Relaxed structures from a DFT study of Cu on Ge's site at the 30° Shockley partial in Ge (Fd-3m)

They can include metastable forms and reference structures, such as a clean host or a free molecule. Learned potentials proposed many of the starting structures, and made any amorphous part.

The defect in the dipole's cell (CuGe575, charge -3), relaxed in r2SCAN:
576
Lattice="21.4749 -19.7064 0.976 20.3655 19.7064 -0.8394 0 0 16.0607" pbc="T T T"
Ge 12.512 9.431 -0.345
Ge 28.775 10.244 -0.273
Ge 17.223 6.15 -0.162
Ge 26.5 6.955 -0.182
Ge 26.474 9.405 -0.195
Ge 14.848 10.256 -0.22
Ge 14.867 12.731 -0.207
Ge 17.281 3.69 -0.086
Ge 24.253 3.682 -0.072
Ge 24.192 6.136 -0.132
Ge 19.546 6.963 -0.131
Ge 19.523 9.423 -0.15
Ge 21.845 10.236 -0.144
Ge 21.85 12.695 -0.117
Ge 17.209 13.539 -0.132
Ge 24.167 13.512 -0.143
Ge 17.262 16.003 -0.056
Ge 24.204 15.97 -0.077
Ge 21.949 2.86 -0.046
Ge 19.61 16.814 -0.027
Ge 19.749 -0.416 0.091
Ge 15.2 0.406 0.082
Ge 22.05 0.403 0.069
Ge 12.936 -0.432 0.168
Ge 12.97 -2.902 0.296
Ge 26.893 -2.87 0.261
Ge 31.655 -3.618 0.424
Ge 10.747 -6.305 0.465
Ge 31.637 -6.101 0.51
Ge 10.741 -3.898 0.463
Ge 8.411 -7.031 0.587
Ge 6.141 -2.898 0.703
Ge 33.932 -2.628 0.724
Ge 6.201 -0.414 0.875
Ge 3.945 0.425 0.972
Ge 41.29 -0.422 1.112
Ge 39.004 0.413 1.159
Ge 4.228 2.884 1.187
Ge 6.595 3.685 1.266
Cu 34.286 -0.393 1.39
Ge 6.647 6.152 1.359
Ge 34.573 3.746 1.505
Ge 34.583 6.186 1.546
Ge 8.995 6.944 1.573
Ge 11.343 10.286 1.633
Ge 13.71 6.14 1.746
Ge 29.968 6.994 1.682
Ge 29.947 9.435 1.702
Ge 9.601 -0.653 1.8
Ge 11.437 2.81 1.756
Ge 32.307 2.858 1.756
Ge 13.754 3.673 1.842
Ge 27.675 6.142 1.812
Ge 16.037 6.97 1.828
Ge 16.024 9.437 1.8
Ge 25.316 10.224 1.822
Ge 25.314 12.674 1.843
Ge 18.463 2.865 1.945
Ge 25.43 2.861 1.934
Ge 20.775 3.681 1.95
Ge 27.726 3.688 1.872
Ge 20.715 6.138 1.886
Ge 23.029 6.954 1.876
Ge 23.003 9.409 1.86
Ge 18.354 10.249 1.853
Ge 18.366 12.712 1.876
Ge 20.696 13.523 1.899
Ge 25.564 0.404 2.024
Ge 20.746 15.983 1.971
Ge 23.071 16.806 1.955
Ge 16.289 -0.419 2.141
Ge 23.261 -0.419 2.064
Ge 30.151 -0.391 2.055
Ge 11.75 0.384 2.149
Ge 18.589 0.409 2.097
Ge 18.766 -16.818 2.186
Ge 21.083 -15.987 2.165
Ge 21.139 -13.528 2.244
Ge 21.069 -3.691 2.207
Ge 16.42 -2.876 2.229
Ge 23.381 -2.874 2.211
Ge 16.521 -12.694 2.308
Ge 23.463 -12.711 2.257
Ge 16.524 -10.244 2.334
Ge 23.48 -10.25 2.288
Ge 18.834 -9.422 2.29
Ge 25.806 -9.436 2.335
Ge 18.812 -6.967 2.279
Ge 25.796 -6.973 2.315
Ge 21.125 -6.147 2.265
Ge 14.129 -3.715 2.3
Ge 28.085 -3.688 2.31
Ge 14.172 -6.169 2.353
Ge 28.122 -6.151 2.393
Ge 9.582 -3.011 2.437
Ge 30.397 -2.829 2.365
Ge 30.492 -10.276 2.498
Ge 11.897 -9.467 2.462
Ge 11.882 -7.028 2.484
Ge 32.835 -6.931 2.549
Ge 32.377 0.476 2.496
Ge 7.257 -6.223 2.613
Ge 35.164 -6.073 2.733
Ge 7.278 -3.783 2.655
Ge 35.177 -3.566 2.743
Ge 7.572 0.374 2.798
Ge 37.563 -2.848 2.92
Ge 2.832 -0.428 2.975
Ge 0.549 0.417 3.032
Ge 37.79 -0.383 3.132
Ge 35.52 0.528 3.196
Ge 7.798 2.825 3.252
Ge 35.715 2.949 3.499
Ge 10.175 6.08 3.615
Ge 33.433 7.001 3.574
Ge 10.168 3.584 3.692
Ge 31.127 3.84 3.691
Ge 31.105 6.255 3.695
Ge 12.508 6.946 3.725
Ge 12.512 9.434 3.667
Ge 28.792 10.228 3.739
Ge 26.511 6.961 3.826
Ge 26.481 9.412 3.818
Ge 14.841 10.278 3.783
Ge 14.85 12.764 3.784
Ge 14.952 2.857 3.893
Ge 28.887 2.873 3.877
Ge 17.274 3.683 3.931
Ge 24.261 3.679 3.938
Ge 17.217 6.145 3.853
Ge 24.204 6.135 3.88
Ge 19.54 6.961 3.883
Ge 19.522 9.422 3.861
Ge 21.845 10.237 3.869
Ge 21.857 12.697 3.892
Ge 17.198 13.547 3.879
Ge 24.178 13.513 3.868
Ge 17.244 16.013 3.949
Ge 24.224 15.973 3.931
Ge 28.916 0.405 4.014
Ge 21.957 2.861 3.966
Ge 19.59 16.818 3.989
Ge 19.798 -0.414 4.092
Ge 26.648 -0.419 4.087
Ge 15.074 0.403 4.13
Ge 22.098 0.406 4.069
Ge 22.217 -16.818 4.161
Ge 17.65 -15.956 4.224
Ge 24.555 -15.99 4.182
Ge 17.594 -3.697 4.235
Ge 24.56 -3.696 4.242
Ge 19.896 -2.87 4.205
Ge 12.768 -0.458 4.245
Ge 17.68 -13.508 4.295
Ge 24.619 -13.529 4.267
Ge 19.991 -12.692 4.262
Ge 26.958 -12.716 4.333
Ge 19.997 -10.237 4.294
Ge 22.314 -9.423 4.294
Ge 15.345 -6.978 4.347
Ge 22.293 -6.966 4.282
Ge 17.649 -6.151 4.289
Ge 24.613 -6.154 4.307
Ge 12.972 -2.905 4.318
Ge 26.874 -2.868 4.277
Ge 13.068 -10.274 4.437
Ge 26.987 -10.246 4.355
Ge 15.366 -9.428 4.353
Ge 29.337 -6.943 4.425
Ge 31.686 -3.575 4.446
Ge 29.324 -9.426 4.479
Ge 10.7 -6.177 4.488
Ge 31.672 -6.072 4.523
Ge 10.684 -3.714 4.495
Ge 8.409 -7.031 4.602
Ge 6.185 -2.929 4.707
Ge 34.079 -2.801 4.823
Ge 6.401 -0.464 4.821
Ge 4.1 0.405 4.936
Ge 32.295 0.642 5.023
Ge 41.201 -0.416 5.149
Ge 34.468 -0.37 5.246
Ge 38.904 0.428 5.206
Ge 4.253 2.875 5.191
Ge 6.611 3.676 5.261
Ge 6.658 6.147 5.363
Ge 34.582 3.805 5.514
Ge 32.292 2.999 5.639
Ge 34.587 6.231 5.573
Ge 9.002 6.942 5.583
Ge 11.344 10.283 5.648
Ge 29.963 6.998 5.741
Ge 29.947 9.438 5.742
Ge 11.406 2.791 5.786
Ge 13.7 6.128 5.764
Ge 27.667 6.149 5.833
Ge 16.029 6.966 5.839
Ge 16.02 9.438 5.802
Ge 25.315 10.22 5.837
Ge 13.736 3.655 5.863
Ge 27.715 3.696 5.876
Ge 20.717 6.139 5.896
Ge 23.031 6.953 5.885
Ge 23.002 9.408 5.872
Ge 18.353 10.246 5.862
Ge 18.37 12.71 5.879
Ge 25.308 12.669 5.864
Ge 20.7 13.523 5.906
Ge 30.248 -0.369 5.965
Ge 18.467 2.866 5.956
Ge 25.421 2.863 5.957
Ge 20.779 3.682 5.961
Ge 20.754 15.984 5.973
Ge 23.082 16.809 5.958
Ge 16.326 -0.421 6.105
Ge 23.226 -0.419 6.115
Ge 18.616 0.411 6.078
Ge 25.518 0.407 6.09
Ge 18.75 -16.812 6.216
Ge 21.075 -15.986 6.187
Ge 21.064 -3.69 6.226
Ge 16.425 -2.877 6.235
Ge 23.374 -2.873 6.23
Ge 21.132 -13.526 6.262
Ge 16.532 -12.679 6.321
Ge 23.457 -12.704 6.275
Ge 23.481 -10.243 6.304
Ge 18.837 -9.416 6.309
Ge 18.811 -6.963 6.3
Ge 25.806 -6.962 6.329
Ge 21.122 -6.146 6.285
Ge 14.135 -3.718 6.321
Ge 28.104 -3.664 6.317
Ge 11.582 0.36 6.274
Ge 16.527 -10.233 6.352
Ge 11.898 -9.47 6.45
Ge 25.811 -9.428 6.352
Ge 11.886 -7.033 6.447
Ge 14.178 -6.171 6.361
Ge 28.137 -6.133 6.404
Ge 30.434 -2.805 6.389
Ge 30.494 -10.278 6.513
Ge 32.835 -6.935 6.573
Ge 7.249 -6.23 6.634
Ge 9.549 -3.002 6.587
Ge 7.255 -3.793 6.703
Ge 35.178 -6.131 6.783
Ge 35.211 -3.658 6.858
Ge 2.891 -0.424 6.922
Ge 7.394 0.41 6.921
Ge 37.578 -2.87 6.959
Ge 0.601 0.418 6.99
Ge 37.748 -0.402 7.224
Ge 9.532 -0.649 7.261
Ge 7.764 2.846 7.286
Ge 35.449 0.454 7.364
Ge 35.66 2.917 7.493
Ge 10.167 6.084 7.634
Ge 33.429 7.021 7.602
Ge 10.151 3.59 7.714
Ge 31.16 3.707 7.721
Ge 31.138 6.165 7.717
Ge 12.504 6.945 7.74
Ge 12.514 9.429 7.682
Ge 26.5 6.956 7.846
Ge 26.474 9.406 7.835
Ge 14.852 10.25 7.803
Ge 28.775 10.243 7.755
Ge 14.876 12.72 7.814
Ge 14.968 2.856 7.903
Ge 28.873 2.892 7.887
Ge 17.281 3.691 7.942
Ge 24.192 6.137 7.898
Ge 17.223 6.152 7.863
Ge 19.546 6.964 7.896
Ge 19.523 9.424 7.874
Ge 21.845 10.237 7.883
Ge 21.85 12.696 7.908
Ge 17.217 13.528 7.893
Ge 24.167 13.512 7.884
Ge 29.064 0.444 7.978
Ge 21.948 2.862 7.984
Ge 24.252 3.683 7.957
Ge 17.276 15.989 7.97
Ge 24.203 15.969 7.95
Ge 19.618 16.812 8.001
Ge 19.747 -0.414 8.123
Ge 26.761 -0.411 8.073
Ge 15.202 0.406 8.112
Ge 22.046 0.406 8.101
Ge 22.231 -16.819 8.169
Ge 17.614 -15.979 8.249
Ge 24.568 -15.993 8.185
Ge 19.886 -2.87 8.223
Ge 12.938 -0.433 8.199
Ge 17.661 -13.522 8.316
Ge 24.625 -13.531 8.274
Ge 19.979 -12.704 8.281
Ge 26.965 -12.725 8.342
Ge 19.994 -10.245 8.31
Ge 22.313 -9.426 8.31
Ge 22.298 -6.966 8.296
Ge 17.638 -6.148 8.307
Ge 24.621 -6.149 8.321
Ge 17.585 -3.692 8.254
Ge 24.567 -3.688 8.253
Ge 12.97 -2.903 8.327
Ge 26.89 -2.865 8.289
Ge 26.988 -10.252 8.368
Ge 15.36 -9.429 8.372
Ge 15.333 -6.979 8.367
Ge 29.33 -6.946 8.442
Ge 13.049 -10.242 8.461
Ge 29.324 -9.431 8.493
Ge 10.748 -6.308 8.496
Ge 31.664 -6.085 8.547
Ge 10.742 -3.9 8.494
Ge 31.668 -3.589 8.481
Ge 8.412 -7.032 8.616
Ge 6.141 -2.9 8.731
Ge 34.041 -2.826 8.884
Ge 6.204 -0.415 8.898
Ge 3.949 0.425 8.993
Ge 41.3 -0.424 9.131
Ge 39.017 0.419 9.187
Ge 4.23 2.883 9.216
Ge 6.596 3.683 9.294
Ge 34.277 -0.386 9.389
Ge 6.648 6.151 9.388
Ge 34.568 3.762 9.548
Ge 34.584 6.201 9.584
Ge 8.996 6.94 9.602
Ge 29.96 7.008 9.722
Ge 29.944 9.445 9.738
Ge 11.345 10.274 9.663
Ge 9.6 -0.654 9.828
Ge 11.439 2.807 9.784
Ge 32.265 2.988 9.773
Ge 13.711 6.137 9.774
Ge 27.669 6.15 9.846
Ge 16.027 9.43 9.827
Ge 13.755 3.671 9.871
Ge 27.718 3.697 9.905
Ge 20.714 6.141 9.915
Ge 16.039 6.965 9.856
Ge 23.029 6.955 9.907
Ge 23.002 9.411 9.889
Ge 18.357 10.242 9.88
Ge 25.315 10.224 9.853
Ge 18.372 12.703 9.905
Ge 25.313 12.675 9.873
Ge 20.7 13.52 9.927
Ge 18.462 2.867 9.974
Ge 25.424 2.865 9.967
Ge 20.775 3.684 9.981
Ge 20.75 15.979 10.002
Ge 23.075 16.805 9.984
Ge 23.253 -0.417 10.098
Ge 30.101 -0.393 10.064
Ge 18.588 0.412 10.13
Ge 25.553 0.408 10.061
Ge 18.765 -16.817 10.223
Ge 21.085 -15.988 10.196
Ge 21.066 -3.69 10.237
Ge 23.377 -2.873 10.24
Ge 16.288 -0.418 10.173
Ge 11.75 0.382 10.179
Ge 21.138 -13.529 10.275
Ge 16.524 -12.69 10.343
Ge 23.463 -12.711 10.288
Ge 23.481 -10.249 10.318
Ge 18.835 -9.421 10.322
Ge 18.812 -6.966 10.31
Ge 25.799 -6.969 10.345
Ge 21.124 -6.147 10.296
Ge 14.128 -3.714 10.332
Ge 28.086 -3.679 10.338
Ge 16.42 -2.875 10.261
Ge 16.524 -10.241 10.367
Ge 25.809 -9.434 10.365
Ge 14.172 -6.167 10.385
Ge 28.127 -6.145 10.424
Ge 30.406 -2.822 10.422
Ge 32.259 0.63 10.415
Ge 30.493 -10.28 10.529
Ge 11.897 -9.464 10.502
Ge 11.882 -7.025 10.52
Ge 9.581 -3.011 10.467
Ge 32.843 -6.947 10.589
Ge 7.257 -6.225 10.644
Ge 7.277 -3.784 10.685
Ge 35.192 -6.156 10.792
Ge 7.571 0.373 10.826
Ge 35.238 -3.69 10.872
Ge 37.609 -2.894 10.967
Ge 2.845 -0.429 10.995
Ge 0.566 0.414 11.054
Ge 37.902 -0.435 11.187
Ge 35.642 0.386 11.324
Ge 7.798 2.824 11.282
Ge 35.701 2.87 11.499
Ge 10.174 6.076 11.645
Ge 33.438 6.992 11.622
Ge 10.169 3.58 11.719
Ge 31.099 6.277 11.739
Ge 12.513 9.423 11.7
Ge 31.112 3.869 11.751
Ge 12.508 6.939 11.754
Ge 14.849 10.247 11.823
Ge 28.791 10.229 11.778
Ge 14.869 12.718 11.842
Ge 14.952 2.857 11.924
Ge 28.879 2.883 11.91
Ge 17.216 6.146 11.885
Ge 24.202 6.137 11.913
Ge 19.54 6.962 11.914
Ge 26.51 6.963 11.863
Ge 19.522 9.422 11.894
Ge 26.479 9.414 11.851
Ge 21.844 10.237 11.9
Ge 21.857 12.697 11.925
Ge 17.211 13.521 11.916
Ge 24.177 13.513 11.899
Ge 21.957 2.863 11.998
Ge 17.274 3.684 11.962
Ge 24.261 3.681 11.974
Ge 17.261 15.98 12.006
Ge 24.224 15.973 11.963
Ge 19.601 16.807 12.026
Ge 19.798 -0.412 12.125
Ge 26.652 -0.416 12.118
Ge 22.097 0.407 12.105
Ge 28.923 0.413 12.051
Ge 22.22 -16.82 12.193
Ge 24.557 -15.992 12.212
Ge 19.895 -2.869 12.236
Ge 15.073 0.403 12.161
Ge 17.633 -15.987 12.259
Ge 17.67 -13.53 12.328
Ge 24.619 -13.53 12.297
Ge 19.983 -12.706 12.294
Ge 19.992 -10.247 12.324
Ge 22.31 -9.429 12.324
Ge 22.291 -6.97 12.311
Ge 17.649 -6.151 12.32
Ge 24.611 -6.156 12.336
Ge 17.594 -3.696 12.266
Ge 24.556 -3.697 12.269
Ge 26.869 -2.867 12.306
Ge 12.767 -0.459 12.277
Ge 26.958 -12.718 12.362
Ge 26.986 -10.248 12.386
Ge 15.367 -9.428 12.387
Ge 15.344 -6.977 12.379
Ge 12.971 -2.905 12.35
Ge 13.071 -10.279 12.475
Ge 29.324 -9.431 12.509
Ge 29.335 -6.948 12.457
Ge 10.698 -6.174 12.522
Ge 10.682 -3.711 12.527
Ge 31.693 -3.595 12.488
Ge 8.407 -7.029 12.637
Ge 31.672 -6.088 12.557
Ge 6.184 -2.929 12.737
Ge 34.085 -2.846 12.878
Ge 6.4 -0.463 12.852
Ge 4.099 0.404 12.967
Ge 32.354 0.607 12.99
Ge 41.25 -0.428 13.18
Ge 38.977 0.414 13.243
Ge 4.253 2.874 13.222
Ge 34.512 -0.432 13.345
Ge 6.612 3.674 13.291
Ge 6.656 6.145 13.393
Ge 34.606 3.728 13.554
Ge 34.601 6.176 13.603
Ge 9.001 6.938 13.612
Ge 32.302 2.963 13.658
Ge 11.342 10.273 13.677
Ge 11.405 2.792 13.816
Ge 13.7 6.127 13.797
Ge 29.965 6.994 13.792
Ge 16.023 9.429 13.846
Ge 29.948 9.435 13.78
Ge 13.736 3.655 13.894
Ge 27.72 3.695 13.918
Ge 20.716 6.14 13.928
Ge 27.668 6.148 13.867
Ge 16.03 6.96 13.876
Ge 23.03 6.954 13.918
Ge 23 9.409 13.904
Ge 18.355 10.242 13.9
Ge 25.313 10.221 13.87
Ge 18.373 12.704 13.924
Ge 25.307 12.67 13.896
Ge 20.702 13.52 13.941
Ge 30.285 -0.38 13.975
Ge 18.467 2.866 13.987
Ge 25.426 2.863 13.991
Ge 20.778 3.683 13.994
Ge 20.758 15.98 14.013
Ge 23.084 16.808 13.992
Ge 16.325 -0.421 14.137
Ge 23.236 -0.419 14.146
Ge 18.615 0.411 14.11
Ge 25.532 0.407 14.128
Ge 18.755 -16.821 14.249
Ge 21.075 -15.988 14.217
Ge 21.133 -13.529 14.293
Ge 23.457 -12.706 14.305
Ge 23.479 -10.246 14.334
Ge 18.835 -9.423 14.339
Ge 18.81 -6.968 14.33
Ge 21.122 -6.149 14.315
Ge 21.065 -3.692 14.256
Ge 28.094 -3.668 14.341
Ge 16.425 -2.877 14.266
Ge 23.376 -2.874 14.26
Ge 11.579 0.36 14.304
Ge 16.531 -12.694 14.354
Ge 16.526 -10.244 14.382
Ge 25.808 -9.431 14.382
Ge 25.802 -6.965 14.357
Ge 14.178 -6.171 14.392
Ge 28.131 -6.138 14.433
Ge 14.135 -3.718 14.352
Ge 30.422 -2.823 14.417
Ge 30.491 -10.283 14.544
Ge 11.897 -9.47 14.482
Ge 11.886 -7.032 14.478
Ge 32.831 -6.949 14.61
Ge 9.547 -2.999 14.618
Ge 7.247 -6.228 14.667
Ge 7.254 -3.79 14.735
Ge 35.176 -6.149 14.814
Ge 35.185 -3.684 14.927
Ge 37.565 -2.882 14.986
Ge 2.897 -0.424 14.961
Ge 0.608 0.413 15.034
Ge 7.389 0.411 14.954
Ge 37.785 -0.412 15.216
Ge 9.529 -0.647 15.293
Ge 7.763 2.847 15.318
Ge 35.482 0.3 15.544
Ge 35.671 2.812 15.542
Ge 33.437 7.002 15.623
Ge 10.15 3.591 15.744
Ge 10.166 6.085 15.666
Ge 31.196 3.65 15.775
Ge 31.156 6.123 15.75
Ge 12.502 6.947 15.773
Ge 14.967 2.856 15.935
Ge 28.891 2.879 15.919
Ge 29.112 0.434 16.018
Ge 26.794 -0.416 16.103
Ge 22.23 -16.821 16.2
Ge 24.565 -15.996 16.216
Ge 17.597 -15.996 16.277
Ge 17.661 -13.537 16.347
Ge 24.622 -13.536 16.304
Ge 19.977 -12.709 16.311
Ge 19.993 -10.25 16.34
Ge 22.312 -9.428 16.341
Ge 22.298 -6.968 16.326
Ge 17.638 -6.15 16.337
Ge 17.585 -3.694 16.283
Ge 24.57 -3.689 16.283
Ge 19.888 -2.871 16.253
Ge 26.96 -12.731 16.372
Ge 26.98 -10.261 16.398
Ge 15.361 -9.433 16.401
Ge 15.333 -6.982 16.395
Ge 24.62 -6.151 16.351
Ge 13.052 -10.256 16.483
Ge 29.313 -9.442 16.522
Ge 29.314 -6.964 16.471
